Relaxed structures from a DFT study of P on N's site at the threading screw (c-type) dislocation in GaN (P63mc)

They can include metastable forms and reference structures, such as a clean host or a free molecule. Learned potentials proposed many of the starting structures, and made any amorphous part.

The host after the guest has left (336 Ga and 336 N atoms), relaxed in r2SCAN:
672
Lattice="17.5781 -19.2567 2.5678 20.6375 19.2567 -2.5087 0 0 10.3674" pbc="T T T"
N 15.388 13.291 -1.405
N 16.967 10.53 -1.347
N 23.315 10.562 -1.304
N 24.899 13.33 -1.291
N 20.143 10.547 -1.247
N 18.558 13.302 -1.196
N 21.729 13.32 -1.163
N 23.302 16.092 -0.989
Ga 13.747 8.697 -0.926
Ga 26.518 8.731 -0.886
N 20.136 16.076 -0.948
Ga 15.347 11.447 -0.813
Ga 15.339 5.949 -0.663
Ga 24.92 5.988 -0.678
Ga 16.939 8.699 -0.69
Ga 23.328 8.727 -0.668
Ga 24.925 11.477 -0.731
Ga 20.135 8.713 -0.601
Ga 18.539 11.45 -0.625
Ga 21.733 11.467 -0.599
Ga 16.945 14.194 -0.583
Ga 18.536 5.962 -0.512
Ga 21.729 5.977 -0.514
Ga 20.135 14.206 -0.463
Ga 23.326 14.22 -0.509
Ga 16.946 3.213 -0.329
Ga 20.135 3.226 -0.28
Ga 23.321 3.244 -0.348
N 4.245 3.241 -0.246
Ga 18.544 16.951 -0.243
Ga 21.718 16.962 -0.222
Ga 12.194 0.462 0.02
Ga 15.378 0.467 -0.009
Ga 18.558 0.471 0.003
Ga 21.726 0.487 0.008
Ga 24.888 0.51 -0.027
N 7.492 3.231 0.059
N 32.769 3.211 0.069
N 9.262 0.39 0.234
Ga 2.629 2.288 0.238
Ga 23.382 -2.262 0.379
N 30.547 0.67 0.429
Ga 5.825 2.287 0.356
Ga 34.423 2.254 0.427
N 28.261 -3.16 0.469
Ga 13.822 -2.283 0.483
N 9.049 5.951 0.499
N 31.225 5.996 0.5
Ga 26.589 -2.202 0.576
N 29.518 3.36 0.698
N 10.617 8.706 0.688
N 29.652 8.747 0.746
Ga 24.983 -5.014 0.766
N 8.948 -3.144 0.779
N 10.735 3.215 0.805
N 7.431 -5.923 0.922
Ga 12.242 -5.022 0.912
Ga 10.633 -2.242 0.94
Ga 9.047 2.386 0.872
Ga 31.168 2.475 0.912
Ga 7.391 5.032 0.872
Ga 32.861 5.04 0.882
N 28.019 6.027 0.929
N 12.217 5.945 0.967
N 13.788 8.699 1.03
Ga 10.649 -7.769 1.148
Ga 26.567 -7.782 1.071
N 31.418 -3.185 1.127
Ga 8.983 7.78 1.145
N 26.467 8.758 1.07
N 15.385 11.448 1.141
Ga 28.163 -4.983 1.166
N 24.893 11.507 1.224
N 5.818 -3.163 1.318
N 26.413 3.25 1.334
N 15.365 5.921 1.294
N 24.876 5.984 1.277
N 16.958 8.689 1.264
N 23.301 8.733 1.286
N 18.552 11.46 1.328
Ga 29.738 -7.79 1.429
Ga 9.063 -4.983 1.366
N 13.793 3.138 1.435
Ga 10.579 5.024 1.388
Ga 29.659 5.117 1.351
N 18.542 5.935 1.442
N 21.715 5.953 1.44
N 20.132 8.707 1.352
N 21.721 11.483 1.354
N 16.98 14.217 1.369
N 23.308 14.256 1.446
Ga 7.477 -7.769 1.502
N 34.556 -3.188 1.509
Ga 29.874 -2.065 1.464
Ga 12.16 7.787 1.529
N 20.14 14.234 1.49
N 30.216 -0.168 1.565
N 16.961 3.167 1.628
N 23.295 3.193 1.608
Ga 28.095 7.84 1.553
Ga 13.753 10.539 1.634
Ga 31.334 -5.038 1.653
N 7.165 -0.371 1.665
Ga 27.986 2.141 1.693
N 20.133 3.183 1.676
Ga 26.516 10.581 1.72
N 18.56 16.992 1.711
N 21.72 17.003 1.732
Ga 5.878 -5.03 1.787
N 4.173 -0.39 1.809
Ga 26.508 5.088 1.816
Ga 15.342 7.783 1.832
Ga 24.918 7.827 1.849
Ga 15.362 13.265 1.823
Ga 7.4 -2.252 1.891
N 1.048 -0.411 1.857
N 33.044 -0.376 1.868
N 36.13 -0.415 1.924
N 15.404 0.395 1.947
Ga 13.746 5.028 1.864
Ga 16.946 10.529 1.883
Ga 23.33 10.566 1.927
Ga 24.928 13.324 1.939
N 12.246 0.291 1.975
N 18.569 0.42 1.959
N 21.73 0.434 1.967
N 24.888 0.431 1.951
Ga 18.538 7.792 1.992
Ga 21.732 7.808 1.998
Ga 20.139 10.545 1.983
Ga 18.547 13.28 2.033
Ga 32.957 -2.291 2.141
Ga 12.224 2.22 2.052
Ga 16.942 5.043 2.093
Ga 23.326 5.071 2.077
Ga 21.735 13.302 2.068
Ga 4.256 -2.279 2.19
N 2.622 2.353 2.195
Ga 20.135 5.056 2.159
Ga 23.327 16.058 2.239
N 15.373 -16.042 2.336
N 18.602 -16.025 2.262
N 17.01 -2.337 2.279
N 20.198 -2.326 2.262
N 23.397 -2.319 2.345
Ga 8.806 0.346 2.309
Ga 15.372 2.289 2.315
N 5.805 2.381 2.305
Ga 24.911 2.352 2.265
Ga 20.137 16.037 2.281
N 13.833 -2.361 2.434
Ga 18.549 2.303 2.395
Ga 21.727 2.32 2.395
N 34.448 2.35 2.389
N 16.993 -13.295 2.518
N 20.207 -13.286 2.517
N 18.609 -5.073 2.486
N 21.807 -5.066 2.532
N 18.603 -10.552 2.613
N 17.007 -7.815 2.635
N 20.208 -7.81 2.618
N 15.416 -5.08 2.587
N 26.62 -2.339 2.567
Ga 2.616 0.463 2.595
Ga 5.722 0.475 2.587
N 13.785 -13.29 2.678
N 23.422 -13.289 2.692
N 15.4 -10.554 2.695
N 21.811 -10.548 2.685
N 25.004 -5.064 2.725
Ga 16.991 -0.454 2.7
Ga 20.15 -0.446 2.703
Ga 23.283 -0.428 2.737
Ga 34.575 0.445 2.711
Ga 37.694 0.454 2.677
Ga 17.006 -16.976 2.817
N 13.812 -7.813 2.802
N 23.409 -7.805 2.751
Ga 13.838 -0.459 2.753
Ga 31.556 0.526 2.751
N 8.963 2.272 2.828
N 31.248 2.437 2.821
N 7.42 5.061 2.826
N 32.849 5.092 2.839
N 12.201 -10.528 2.923
N 25.014 -10.55 2.913
N 12.231 -5.089 2.864
N 10.678 -2.42 2.9
Ga 26.224 -0.542 2.875
N 26.603 -7.792 3.027
Ga 18.606 -3.204 2.979
Ga 21.786 -3.196 3.014
Ga 4.203 3.214 2.98
Ga 15.408 -14.234 3.147
Ga 18.602 -14.223 3.07
N 10.609 -7.765 3.105
N 28.207 -5.029 3.125
Ga 15.438 -3.211 3.068
Ga 10.715 -0.534 3.108
N 9.029 7.766 3.103
Ga 21.79 -14.22 3.151
Ga 17.011 -11.475 3.248
Ga 20.197 -11.468 3.245
Ga 17.023 -5.963 3.207
Ga 20.202 -5.956 3.182
Ga 24.967 -3.204 3.182
Ga 15.427 -8.721 3.349
Ga 18.609 -8.716 3.261
Ga 21.793 -8.711 3.322
Ga 23.383 -5.952 3.306
N 9.01 -4.987 3.327
Ga 7.376 3.18 3.272
Ga 32.9 3.232 3.312
N 10.624 4.971 3.349
N 29.618 5.045 3.305
Ga 13.823 -11.467 3.403
Ga 23.382 -11.467 3.402
N 29.782 -7.79 3.387
Ga 13.851 -5.973 3.389
Ga 12.3 -3.239 3.367
N 29.921 -2.324 3.424
Ga 24.975 -8.71 3.531
N 7.43 -7.745 3.46
N 12.202 7.751 3.487
N 28.061 7.807 3.51
Ga 12.238 -8.699 3.58
Ga 26.567 -5.942 3.588
N 31.405 -5.061 3.606
Ga 28.214 -3.181 3.645
N 13.79 10.524 3.589
Ga 10.648 -11.447 3.698
Ga 10.654 -5.93 3.732
N 5.844 -4.976 3.745
N 27.939 2.2 3.684
Ga 8.977 5.925 3.724
Ga 31.279 5.946 3.728
N 26.485 10.571 3.675
Ga 29.623 3.177 3.831
N 13.792 4.985 3.821
N 26.459 5.047 3.774
N 15.375 7.761 3.788
N 24.893 7.806 3.804
N 16.968 10.53 3.836
N 15.386 13.29 3.774
Ga 9.061 -8.684 3.909
Ga 28.15 -8.711 3.857
N 7.43 -2.168 3.85
N 18.551 7.777 3.945
Ga 10.57 8.696 3.915
N 20.142 10.547 3.936
N 23.313 10.564 3.88
N 24.897 13.332 3.894
Ga 29.747 -5.958 4.01
Ga 9.079 -3.163 3.984
N 12.238 2.177 3.997
Ga 10.561 3.137 3.998
N 16.963 5.011 4.048
N 23.301 5.04 4.032
N 21.724 7.794 3.951
Ga 29.698 8.724 3.973
N 18.556 13.302 3.986
N 21.726 13.322 4.022
N 33.011 -2.264 4.089
N 4.258 -2.23 4.146
N 20.135 5.027 4.113
Ga 7.477 -5.925 4.151
N 24.859 2.275 4.222
Ga 12.151 5.93 4.194
Ga 28.101 5.978 4.168
N 20.123 16.079 4.236
N 23.296 16.094 4.196
Ga 31.392 -3.27 4.331
Ga 29.841 -0.649 4.337
N 15.377 2.246 4.269
N 18.551 2.264 4.35
N 21.719 2.276 4.349
Ga 13.747 8.695 4.258
Ga 26.517 8.733 4.301
Ga 15.347 11.445 4.371
Ga 5.898 -3.174 4.543
N 2.652 0.503 4.547
N 5.851 0.537 4.519
Ga 26.506 3.241 4.521
Ga 15.34 5.948 4.521
Ga 24.919 5.987 4.507
Ga 16.939 8.699 4.494
Ga 23.327 8.727 4.517
Ga 24.924 11.479 4.454
N 37.69 0.493 4.632
Ga 20.135 8.713 4.582
Ga 18.539 11.45 4.558
Ga 21.732 11.468 4.585
Ga 16.943 14.19 4.598
Ga 34.54 -3.244 4.732
N 13.771 -0.509 4.709
N 16.969 -0.492 4.654
N 20.147 -0.484 4.657
N 23.301 -0.475 4.69
N 31.385 0.406 4.709
N 34.53 0.484 4.67
Ga 13.738 3.199 4.658
Ga 18.537 5.962 4.672
Ga 21.729 5.977 4.669
Ga 20.132 14.207 4.721
Ga 23.324 14.222 4.676
N 17.011 -16.914 4.775
N 26.363 -0.489 4.75
Ga 27.977 0.531 4.81
Ga 23.318 3.248 4.837
N 18.594 -3.228 4.934
Ga 7.507 -0.403 4.905
N 4.249 3.241 4.937
Ga 16.946 3.213 4.855
Ga 20.135 3.227 4.906
Ga 18.524 16.946 4.945
N 18.603 -14.173 5.025
N 15.388 -3.233 5.025
N 21.798 -3.224 4.97
Ga 4.263 -0.449 5.044
Ga 21.709 16.963 4.962
N 15.404 -14.176 5.103
N 21.799 -14.166 5.104
N 20.207 -5.965 5.136
N 25.007 -3.223 5.14
Ga 1.069 -0.463 5.09
Ga 32.963 -0.529 5.121
N 10.462 -0.405 5.089
N 17.003 -11.442 5.202
N 20.205 -11.438 5.198
N 18.606 -8.704 5.214
N 17.002 -5.968 5.161
Ga 36.115 -0.483 5.163
Ga 12.194 0.462 5.204
Ga 15.377 0.467 5.176
Ga 18.556 0.472 5.19
Ga 21.718 0.488 5.205
Ga 24.844 0.539 5.221
N 7.493 3.23 5.243
N 15.402 -8.705 5.304
N 21.81 -8.706 5.276
N 13.793 -5.963 5.345
N 23.412 -5.966 5.262
N 12.164 -3.206 5.33
N 32.834 3.216 5.264
N 13.802 -11.438 5.358
N 23.407 -11.45 5.356
N 9.261 0.39 5.419
Ga 2.635 2.288 5.423
Ga 18.606 -16.047 5.49
N 12.196 -8.7 5.537
N 25.01 -8.721 5.487
N 26.61 -5.967 5.545
Ga 17.001 -2.285 5.508
Ga 20.186 -2.28 5.49
Ga 5.827 2.287 5.54
Ga 15.425 -16.054 5.555
N 28.237 -3.194 5.609
Ga 23.372 -2.266 5.569
Ga 34.478 2.26 5.613
Ga 17.011 -13.301 5.746
Ga 20.193 -13.295 5.746
N 10.603 -11.459 5.656
N 10.589 -5.932 5.691
Ga 18.605 -5.036 5.716
Ga 13.821 -2.283 5.667
N 9.049 5.947 5.683
N 31.233 5.956 5.685
Ga 18.604 -10.545 5.843
N 28.196 -8.73 5.815
Ga 20.2 -7.789 5.848
Ga 15.422 -5.039 5.818
Ga 21.791 -5.031 5.762
Ga 26.555 -2.265 5.817
N 29.588 3.173 5.806
Ga 13.834 -13.291 5.907
Ga 23.374 -13.302 5.919
Ga 15.422 -10.545 5.926
Ga 21.79 -10.544 5.914
N 9.018 -8.694 5.865
Ga 17.015 -7.792 5.866
Ga 31.272 2.245 5.887
N 10.616 8.696 5.871
N 29.655 8.729 5.929
Ga 13.83 -7.791 6.033
Ga 23.385 -7.79 5.981
N 29.793 -5.962 5.967
Ga 24.972 -5.027 5.961
N 8.946 -3.144 5.963
N 10.736 3.213 5.99
Ga 24.975 -10.557 6.14
N 7.429 -5.922 6.107
Ga 12.241 -5.022 6.096
Ga 10.632 -2.242 6.124
Ga 9.048 2.384 6.056
Ga 7.391 5.03 6.056
Ga 32.875 5.02 6.078
N 28.065 5.959 6.12
Ga 12.233 -10.543 6.153
N 12.218 5.941 6.151
N 13.79 8.689 6.214
Ga 10.648 -7.768 6.333
Ga 26.562 -7.794 6.252
Ga 28.14 -5.03 6.339
N 31.396 -3.189 6.269
Ga 8.981 7.775 6.329
N 26.485 8.73 6.255
N 15.392 11.427 6.324
N 16.963 8.68 6.448
N 24.9 11.496 6.408
N 5.815 -3.162 6.502
N 26.5 3.16 6.481
Ga 29.706 4.998 6.499
N 15.368 5.916 6.478
N 24.901 5.952 6.46
N 20.139 8.699 6.536
N 23.313 8.719 6.47
N 18.559 11.448 6.511
N 21.728 11.476 6.538
N 16.994 14.188 6.55
Ga 29.738 -7.797 6.615
Ga 9.062 -4.982 6.551
N 13.796 3.135 6.619
Ga 10.579 5.022 6.572
N 18.548 5.929 6.626
N 21.728 5.944 6.624
N 23.313 14.252 6.63
Ga 7.476 -7.767 6.687
N 34.538 -3.191 6.685
Ga 29.709 -2.325 6.665
Ga 12.16 7.782 6.713
Ga 28.114 7.798 6.734
N 20.145 14.23 6.674
Ga 31.333 -5.049 6.84
N 7.162 -0.37 6.85
N 28.213 0.331 6.826
N 16.967 3.164 6.812
N 23.332 3.179 6.794
Ga 13.756 10.527 6.818
N 20.149 3.177 6.861
Ga 26.523 10.564 6.902
N 18.557 16.984 6.898
N 21.72 17.002 6.916
Ga 5.877 -5.029 6.971
N 1.026 -0.41 7.045
N 4.165 -0.389 6.994
Ga 28.146 2.287 7.001
Ga 13.747 5.025 7.048
Ga 26.53 5.04 6.987
Ga 15.345 7.778 7.016
Ga 24.931 7.806 7.032
Ga 15.374 13.242 7.008
Ga 7.397 -2.251 7.075
N 29.496 -0.359 7.124
N 32.875 -0.412 7.086
N 36.071 -0.42 7.119
N 15.408 0.394 7.131
N 18.581 0.417 7.145
Ga 16.952 10.518 7.067
Ga 23.336 10.557 7.11
Ga 24.932 13.317 7.122
N 12.248 0.289 7.159
N 21.767 0.424 7.159
N 24.976 0.41 7.164
Ga 12.226 2.219 7.237
Ga 18.544 7.786 7.176
Ga 21.739 7.8 7.182
Ga 20.145 10.537 7.167
Ga 18.557 13.265 7.218
Ga 32.919 -2.337 7.319
Ga 16.946 5.04 7.278
Ga 20.142 5.05 7.344
Ga 23.338 5.058 7.265
Ga 21.74 13.297 7.251
N 18.613 -16.021 7.445
Ga 4.252 -2.279 7.375
N 20.202 -2.327 7.446
N 2.617 2.352 7.379
Ga 23.328 16.056 7.422
N 15.404 -16.028 7.514
N 17.012 -2.338 7.463
N 23.405 -2.324 7.525
Ga 8.804 0.345 7.495
Ga 15.376 2.287 7.499
Ga 24.951 2.32 7.464
N 5.803 2.382 7.489
Ga 20.139 16.035 7.464
N 13.834 -2.362 7.619
Ga 18.558 2.3 7.579
Ga 21.749 2.311 7.579
N 34.436 2.33 7.571
N 17 -13.29 7.702
N 20.209 -13.285 7.701
N 18.608 -5.072 7.67
N 21.805 -5.064 7.716
N 18.604 -10.55 7.797
N 17.007 -7.814 7.819
N 20.207 -7.808 7.802
N 15.415 -5.081 7.771
N 26.638 -2.348 7.777
Ga 2.603 0.462 7.779
Ga 5.717 0.475 7.771
N 13.791 -13.292 7.865
N 23.421 -13.292 7.876
N 15.4 -10.554 7.88
N 21.811 -10.548 7.869
N 23.407 -7.805 7.935
N 25 -5.056 7.916
Ga 13.841 -0.46 7.937
Ga 16.999 -0.454 7.883
Ga 20.174 -0.446 7.887
Ga 23.365 -0.432 7.92
Ga 31.293 0.425 7.877
Ga 34.478 0.428 7.887
Ga 37.658 0.45 7.86
N 31.215 2.308 7.914
Ga 17.022 -16.974 8.002
N 13.81 -7.817 7.987
N 12.23 -5.091 8.048
Ga 26.604 -0.418 7.973
N 8.962 2.272 8.012
N 32.835 5.048 8.032
N 7.419 5.061 8.01
N 25.009 -10.56 8.095
N 12.197 -10.541 8.108
N 10.678 -2.421 8.084
N 26.589 -7.824 8.207
Ga 18.609 -3.203 8.162
Ga 21.795 -3.191 8.198
Ga 4.2 3.213 8.164
Ga 15.418 -14.229 8.333
Ga 18.606 -14.221 8.255
Ga 21.79 -14.221 8.335
N 10.608 -7.771 8.29
N 28.173 -5.132 8.294
Ga 15.439 -3.211 8.252
Ga 10.715 -0.535 8.291
N 9.028 7.767 8.287
Ga 17.012 -11.473 8.432
Ga 20.198 -11.467 8.429
Ga 18.609 -8.715 8.445
Ga 17.023 -5.963 8.391
Ga 20.202 -5.954 8.366
Ga 24.989 -3.171 8.372
Ga 15.426 -8.722 8.534
Ga 21.791 -8.71 8.506
Ga 23.381 -5.947 8.49
N 9.01 -4.99 8.511
Ga 7.375 3.18 8.456
Ga 32.84 3.162 8.465
N 10.623 4.971 8.533
N 29.64 5.03 8.458
Ga 13.825 -11.471 8.589
Ga 23.378 -11.472 8.586
N 7.433 -7.754 8.644
N 29.784 -7.816 8.57
Ga 13.85 -5.976 8.572
Ga 12.3 -3.241 8.551
N 29.866 -2.649 8.555
Ga 24.964 -8.725 8.717
N 12.201 7.751 8.671
N 28.067 7.801 8.689
Ga 12.236 -8.707 8.764
Ga 26.535 -5.986 8.779
N 31.42 -5.111 8.791
N 13.789 10.526 8.775
Ga 10.646 -11.473 8.88
Ga 10.653 -5.934 8.915
N 5.846 -4.979 8.929
Ga 28.135 -3.328 8.881
N 27.972 2.286 8.918
N 26.456 5.044 8.941
Ga 8.976 5.925 8.908
Ga 31.278 5.947 8.908
N 26.488 10.568 8.857
Ga 28.146 -8.723 9.042
N 7.43 -2.17 9.034
N 13.792 4.985 9.005
N 15.374 7.762 8.972
N 24.894 7.805 8.985
Ga 9.062 -8.697 9.092
Ga 29.462 -0.898 9.131
Ga 29.617 3.22 9.134
N 18.551 7.777 9.129
N 21.724 7.793 9.135
Ga 10.57 8.699 9.099
Ga 29.749 -5.986 9.193
Ga 9.079 -3.165 9.167
N 12.237 2.177 9.181
Ga 10.561 3.137 9.182
N 16.962 5.011 9.232
N 23.302 5.038 9.217
Ga 29.699 8.722 9.156
Ga 7.478 -5.931 9.334
N 33.02 -2.354 9.255
N 4.258 -2.231 9.33
N 20.135 5.027 9.296
Ga 28.1 5.972 9.34
N 24.869 2.28 9.412
Ga 12.15 5.931 9.378
N 15.377 2.246 9.453
N 18.551 2.264 9.533
N 21.72 2.276 9.53
Ga 31.38 -3.321 9.551
Ga 5.899 -3.176 9.727
N 2.647 0.503 9.73
N 5.85 0.538 9.703
Ga 26.509 3.256 9.747
N 16.97 -0.492 9.837
N 20.149 -0.484 9.839
N 31.206 -0.134 9.775
N 34.483 0.471 9.832
N 37.675 0.491 9.812
Ga 13.737 3.2 9.842
Ga 34.552 -3.28 9.917
N 13.772 -0.509 9.892
N 23.306 -0.477 9.871
N 26.432 -0.459 9.926
N 17.001 -16.919 9.959
N 18.596 -3.228 10.118
Ga 7.506 -0.403 10.087
N 18.6 -14.176 10.209
N 15.389 -3.233 10.208
N 21.802 -3.222 10.156
Ga 4.26 -0.449 10.226
Ga 28.084 0.635 10.238
N 15.398 -14.19 10.289
N 21.798 -14.166 10.289
N 17.002 -5.97 10.345
N 20.209 -5.965 10.321
N 25.022 -3.208 10.332
Ga 32.963 -0.618 10.275
Ga 1.062 -0.462 10.271
Ga 36.094 -0.479 10.336
N 10.462 -0.405 10.271
N 17.001 -11.447 10.386
N 20.205 -11.439 10.382
N 18.606 -8.706 10.398
N 23.418 -5.962 10.446
N 13.798 -11.454 10.544
N 23.407 -11.449 10.54
N 15.401 -8.71 10.488
N 21.812 -8.705 10.46
N 13.794 -5.964 10.529
N 12.165 -3.206 10.514
Ga 15.407 -16.07 10.745
Ga 18.598 -16.052 10.674
N 12.198 -8.702 10.72
N 25.013 -8.718 10.674
N 26.621 -5.957 10.738
Ga 17.002 -2.285 10.691
Ga 20.189 -2.279 10.672
N 10.607 -11.461 10.836
Ga 17.005 -13.307 10.93
Ga 20.19 -13.297 10.93
N 10.59 -5.934 10.874
Ga 18.606 -5.037 10.899
Ga 21.795 -5.03 10.943
Ga 18.602 -10.547 11.027
N 9.02 -8.696 11.048
N 28.196 -8.729 10.999
Ga 17.014 -7.794 11.049
Ga 20.2 -7.789 11.032
Ga 15.423 -5.039 11.001
Ga 13.821 -13.315 11.088
Ga 23.374 -13.302 11.103
Ga 15.417 -10.553 11.109
Ga 21.789 -10.544 11.098
Ga 13.83 -7.792 11.216
Ga 23.388 -7.786 11.163
N 29.794 -5.956 11.151
Ga 24.976 -10.554 11.325
Ga 12.234 -10.545 11.335
